Relaxed structures: P2/c ScTaO4(110) on R-3 ZnTiO3(10-14)

1 cell of ScTaO4(110) on 1 of ZnTiO3(10-14), with [001] along [1-210]; the film is strained by +0.7% and −1.2% in the plane and +0.3% along its normal. The learned potential PET-MAD placed the film on the substrate, for up to three pairs of terminations. DFT then relaxed up to 6 Å on each side of the interface, with the rest of the substrate held and the rest of the film rigid, and the same atoms of each slab alone.

The interface (82 O, 10 Sc, 10 Ta, 14 Ti and 14 Zn atoms), relaxed in r2SCAN+rVV10:
130
Lattice="5.0694 0 0 0 7.4494 0 0 0 51.2" pbc="T T F"
O 3.491 0.071 6.683
O 0.749 1.161 7.368
O 4.36 4.83 7.369
Ti 4.823 6.61 7.636
Zn 4.944 2.859 7.837
Ti 2.383 0.662 7.98
Zn 2.591 4.574 8.225
O 1.576 6.26 8.186
O 3.098 2.454 8.375
O 3.993 7.142 9.174
O 0.966 3.591 9.34
O 1.784 0.894 10.044
O 3.354 4.522 10.153
Ti 2.495 2.582 10.346
Zn 2.507 6.346 10.463
Zn 5.03 0.449 10.728
Ti 5.05 4.131 10.843
O 4.189 2.239 11.063
O 0.696 5.835 11.136
O 1.531 3.185 11.854
O 3.517 6.996 12.053
O 0.852 0.5 12.803
O 4.369 4.363 12.77
Ti 0 6.076 13.081
Zn 0 2.292 13.155
Ti 2.535 0.123 13.545
Zn 2.535 3.907 13.47
O 1.682 5.699 13.822
O 3.235 1.836 13.856
O 4.087 6.652 14.572
O 0.982 2.996 14.769
O 1.834 0.363 15.485
O 3.387 3.949 15.519
Ti 2.535 2.076 15.796
Zn 2.535 5.742 15.871
Zn 0 7.356 16.186
Ti 0 3.573 16.26
O 4.217 1.7 16.537
O 0.7 5.286 16.571
O 1.552 2.653 17.287
O 3.517 6.446 17.484
O 4.369 3.813 18.201
O 0.852 7.399 18.234
Ti 0 5.526 18.511
Zn 0 1.742 18.586
Zn 2.535 3.357 18.901
Ti 2.535 7.023 18.976
O 3.235 1.286 19.286
O 1.682 5.15 19.253
O 4.079 6.092 19.989
O 1.002 2.447 20.207
O 1.833 7.265 20.919
O 3.401 3.406 20.97
Ti 2.536 1.513 21.225
Zn 2.55 5.197 21.323
Zn 0.002 6.748 21.6
Ti 0.015 3.065 21.681
O 4.237 1.123 21.897
O 0.713 4.745 21.977
O 1.588 2.084 22.753
O 3.534 5.903 22.915
O 4.454 3.186 23.632
O 0.846 6.857 23.715
Zn 4.981 1.136 23.81
Ti 5.053 4.987 24.009
Zn 2.601 2.869 24.283
Ti 2.545 6.475 24.447
O 3.291 0.716 24.719
O 1.66 4.61 24.696
O 4.006 5.381 25.388
O 2.892 2.733 26.24
O 2.034 6.717 26.374
Ta 2.879 0.932 26.901
Sc 2.561 4.686 26.858
O 4.541 0.434 27.365
O 0.821 3.984 27.5
O 1.992 1.222 28.536
O 3.552 4.978 28.634
Sc 0.222 0.35 29.25
Ta 0.155 4.045 29.204
O 4.454 2.324 29.431
O 1.078 5.953 29.455
O 1.785 3.665 30.276
O 3.534 7.282 30.291
Sc 2.747 1.867 30.516
Ta 2.712 5.594 30.506
O 4.316 4.608 31.057
O 1.022 0.863 31.16
O 1.969 5.675 32.238
O 3.693 1.931 32.347
Ta 0.238 0.915 32.885
Sc 0.243 4.673 32.864
O 1.176 2.851 33.108
O 4.511 6.668 33.081
O 1.857 0.576 33.95
O 3.589 4.208 33.976
Ta 2.79 2.513 34.177
Sc 2.788 6.203 34.196
O 4.407 1.497 34.713
O 1.063 5.201 34.823
O 2.039 2.567 35.915
O 3.764 6.273 36.023
Sc 0.314 1.565 36.541
Ta 0.309 5.257 36.561
O 4.582 3.56 36.758
O 1.246 7.193 36.785
O 1.928 4.917 37.627
O 3.66 1.1 37.652
Sc 2.859 3.095 37.872
Ta 2.861 6.854 37.853
O 4.477 5.838 38.39
O 1.134 2.093 38.5
O 2.077 6.896 39.57
O 3.853 3.15 39.699
Ta 0.394 2.154 40.235
Sc 0.36 5.89 40.215
O 4.63 0.478 40.44
O 1.321 4.09 40.478
O 2.03 1.797 41.269
O 3.708 5.415 41.293
Ta 2.95 3.701 41.538
Sc 2.886 7.393 41.502
O 4.632 2.794 42.126
O 1.095 6.559 42.146
O 2.291 3.68 43.27
O 3.57 7.235 43.379
Ta 0.228 6.848 43.79
Sc 0.535 3.116 43.894
O 0.716 1.109 44.462
O 0.222 5.106 44.53

The strained slab of P2/c ScTaO4(110) alone (40 O, 10 Sc and 10 Ta atoms), relaxed in r2SCAN+rVV10:
60
Lattice="5.0694 0 0 0 7.4494 0 0 0 32" pbc="T T F"
O 2.865 2.644 6.833
O 2.364 6.642 6.908
Sc 2.562 4.635 7.468
Ta 2.852 0.905 7.575
O 4.574 0.515 8.004
O 0.809 4.085 8.104
O 1.998 1.192 9.22
O 3.522 4.953 9.245
Ta 0.145 4.057 9.838
Sc 0.204 0.363 9.873
O 4.456 2.341 10.079
O 1.057 5.958 10.108
O 1.773 3.662 10.895
O 3.53 7.273 10.935
Ta 2.695 5.597 11.136
Sc 2.736 1.865 11.156
O 4.311 4.609 11.673
O 1.015 0.864 11.801
O 1.961 5.667 12.873
O 3.685 1.924 12.981
Ta 0.23 0.908 13.519
Sc 0.235 4.665 13.498
O 1.167 2.843 13.742
O 4.503 6.66 13.716
O 1.849 0.568 14.584
O 3.581 4.2 14.61
Ta 2.782 2.505 14.811
Sc 2.78 6.195 14.83
O 4.399 1.489 15.347
O 1.055 5.193 15.457
O 2.031 2.559 16.549
O 3.756 6.265 16.657
Sc 0.306 1.558 17.175
Ta 0.301 5.249 17.195
O 4.574 3.552 17.392
O 1.238 7.185 17.419
O 3.652 1.092 18.286
O 1.919 4.91 18.261
Sc 2.851 3.087 18.506
Ta 2.853 6.847 18.487
O 4.469 5.831 19.024
O 1.126 2.085 19.134
O 2.068 6.888 20.204
O 3.845 3.142 20.333
Sc 0.352 5.883 20.849
Ta 0.386 2.146 20.869
O 4.622 0.47 21.074
O 1.313 4.083 21.113
O 2.022 1.79 21.903
O 3.7 5.408 21.927
Sc 2.878 7.385 22.137
Ta 2.942 3.693 22.172
O 4.624 2.786 22.76
O 1.087 6.552 22.78
O 2.282 3.672 23.904
O 3.562 7.227 24.013
Ta 0.22 6.84 24.424
Sc 0.526 3.108 24.528
O 0.708 1.101 25.096
O 0.214 5.098 25.164
